Relaxed structures: SnBi4S7

In SnBi4S7, every Bi atom was replaced by P or Y. Each began in the structure of SnBi4S7, and the atoms and the lattice relaxed within its symmetry.

SnBi4S7 (P-3m1), relaxed in rev-vdW-DF2 (VASP):
{"group": "P-3m1", "cell": {"a": 4.045, "c": 21.88}, "sites": [["Bi", "2d", "1/3", "2/3", 0.164], ["Bi", "2d", "1/3", "2/3", 0.4149], ["S", "1b", 0, 0, 0.5], ["S", "2c", 0, 0, 0.2297], ["S", "2d", "1/3", "2/3", 0.6512], ["S", "2d", "1/3", "2/3", 0.922], ["Sn", "1a", 0, 0, 0]]}

SnBi4S7 (P-3m1), relaxed in SCAN+rVV10 (VASP):
{"group": "P-3m1", "cell": {"a": 4.024, "c": 22.074}, "sites": [["Bi", "2d", "1/3", "2/3", 0.1617], ["Bi", "2d", "1/3", "2/3", 0.4157], ["S", "1b", 0, 0, 0.5], ["S", "2c", 0, 0, 0.2262], ["S", "2d", "1/3", "2/3", 0.6495], ["S", "2d", "1/3", "2/3", 0.9236], ["Sn", "1a", 0, 0, 0]]}

SnBi4S7 (P-3m1), relaxed in vdW-DF-cx (SIESTA):
{"group": "P-3m1", "cell": {"a": 4.061, "c": 21.535}, "sites": [["Bi", "2d", "1/3", "2/3", 0.1658], ["Bi", "2d", "1/3", "2/3", 0.414], ["S", "1b", 0, 0, 0.5], ["S", "2c", 0, 0, 0.2338], ["S", "2d", "1/3", "2/3", 0.6543], ["S", "2d", "1/3", "2/3", 0.9212], ["Sn", "1a", 0, 0, 0]]}

SnP4S7 (P-3m1), unstable to distortion according to a learned potential, relaxed in rev-vdW-DF2 (VASP):
{"group": "P-3m1", "cell": {"a": 3.404, "c": 22.137}, "sites": [["P", "2d", "1/3", "2/3", 0.1741], ["P", "2d", "1/3", "2/3", 0.4274], ["S", "1b", 0, 0, 0.5], ["S", "2c", 0, 0, 0.2349], ["S", "2d", "1/3", "2/3", 0.6328], ["S", "2d", "1/3", "2/3", 0.8917], ["Sn", "1a", 0, 0, 0]]}

SnP4S7 (P-3m1), unstable to distortion according to a learned potential, relaxed in SCAN+rVV10 (VASP):
{"group": "P-3m1", "cell": {"a": 3.356, "c": 22.685}, "sites": [["P", "2d", "1/3", "2/3", 0.1767], ["P", "2d", "1/3", "2/3", 0.4293], ["S", "1b", 0, 0, 0.5], ["S", "2c", 0, 0, 0.2358], ["S", "2d", "1/3", "2/3", 0.6287], ["S", "2d", "1/3", "2/3", 0.8857], ["Sn", "1a", 0, 0, 0]]}

SnP4S7 (P-3m1), unstable to distortion according to a learned potential, relaxed in vdW-DF-cx (SIESTA):
{"group": "P-3m1", "cell": {"a": 3.412, "c": 22.019}, "sites": [["P", "2d", "1/3", "2/3", 0.1751], ["P", "2d", "1/3", "2/3", 0.4273], ["S", "1b", 0, 0, 0.5], ["S", "2c", 0, 0, 0.2368], ["S", "2d", "1/3", "2/3", 0.634], ["S", "2d", "1/3", "2/3", 0.8914], ["Sn", "1a", 0, 0, 0]]}

SnY4S7 (P-3m1), relaxed in rev-vdW-DF2 (VASP):
{"group": "P-3m1", "cell": {"a": 4.006, "c": 21.633}, "sites": [["S", "1b", 0, 0, 0.5], ["S", "2c", 0, 0, 0.2204], ["S", "2d", "1/3", "2/3", 0.6388], ["S", "2d", "1/3", "2/3", 0.9182], ["Sn", "1a", 0, 0, 0], ["Y", "2d", "1/3", "2/3", 0.1637], ["Y", "2d", "1/3", "2/3", 0.4181]]}

SnY4S7 (P-3m1), relaxed in SCAN+rVV10 (VASP):
{"group": "P-3m1", "cell": {"a": 4.019, "c": 21.788}, "sites": [["S", "1b", 0, 0, 0.5], ["S", "2c", 0, 0, 0.217], ["S", "2d", "1/3", "2/3", 0.6376], ["S", "2d", "1/3", "2/3", 0.9201], ["Sn", "1a", 0, 0, 0], ["Y", "2d", "1/3", "2/3", 0.1614], ["Y", "2d", "1/3", "2/3", 0.4181]]}

SnY4S7 (P-3m1), relaxed in vdW-DF-cx (SIESTA):
{"group": "P-3m1", "cell": {"a": 3.991, "c": 21.615}, "sites": [["S", "1b", 0, 0, 0.5], ["S", "2c", 0, 0, 0.2212], ["S", "2d", "1/3", "2/3", 0.6391], ["S", "2d", "1/3", "2/3", 0.9177], ["Sn", "1a", 0, 0, 0], ["Y", "2d", "1/3", "2/3", 0.164], ["Y", "2d", "1/3", "2/3", 0.4183]]}

SnY4S7 (P-3m1), held on the lattice of SnBi4S7, relaxed in r2SCAN+rVV10 (VASP):
{"group": "P-3m1", "cell": {"a": 4.029, "c": 22.062}, "sites": [["S", "1b", 0, 0, 0.5], ["S", "2c", 0, 0, 0.2154], ["S", "2d", "1/3", "2/3", 0.6361], ["S", "2d", "1/3", "2/3", 0.9205], ["Sn", "1a", 0, 0, 0], ["Y", "2d", "1/3", "2/3", 0.1605], ["Y", "2d", "1/3", "2/3", 0.4189]]}

SnY4S7 (P-3m1), held on the lattice of SnBi4S7, relaxed in rev-vdW-DF2 (VASP):
{"group": "P-3m1", "cell": {"a": 4.045, "c": 21.879}, "sites": [["S", "1b", 0, 0, 0.5], ["S", "2c", 0, 0, 0.2167], ["S", "2d", "1/3", "2/3", 0.6363], ["S", "2d", "1/3", "2/3", 0.9194], ["Sn", "1a", 0, 0, 0], ["Y", "2d", "1/3", "2/3", 0.1615], ["Y", "2d", "1/3", "2/3", 0.419]]}

SnY4S7 (P-3m1), held on the lattice of SnBi4S7, relaxed in SCAN+rVV10 (VASP):
{"group": "P-3m1", "cell": {"a": 4.024, "c": 22.064}, "sites": [["S", "1b", 0, 0, 0.5], ["S", "2c", 0, 0, 0.2159], ["S", "2d", "1/3", "2/3", 0.6366], ["S", "2d", "1/3", "2/3", 0.9203], ["Sn", "1a", 0, 0, 0], ["Y", "2d", "1/3", "2/3", 0.1608], ["Y", "2d", "1/3", "2/3", 0.4185]]}

SnY4S7 (P-3m1), held on the lattice of SnBi4S7, relaxed in vdW-DF-cx (SIESTA):
{"group": "P-3m1", "cell": {"a": 4.061, "c": 21.54}, "sites": [["S", "1b", 0, 0, 0.5], ["S", "2c", 0, 0, 0.2182], ["S", "2d", "1/3", "2/3", 0.637], ["S", "2d", "1/3", "2/3", 0.9185], ["Sn", "1a", 0, 0, 0], ["Y", "2d", "1/3", "2/3", 0.1628], ["Y", "2d", "1/3", "2/3", 0.4186]]}
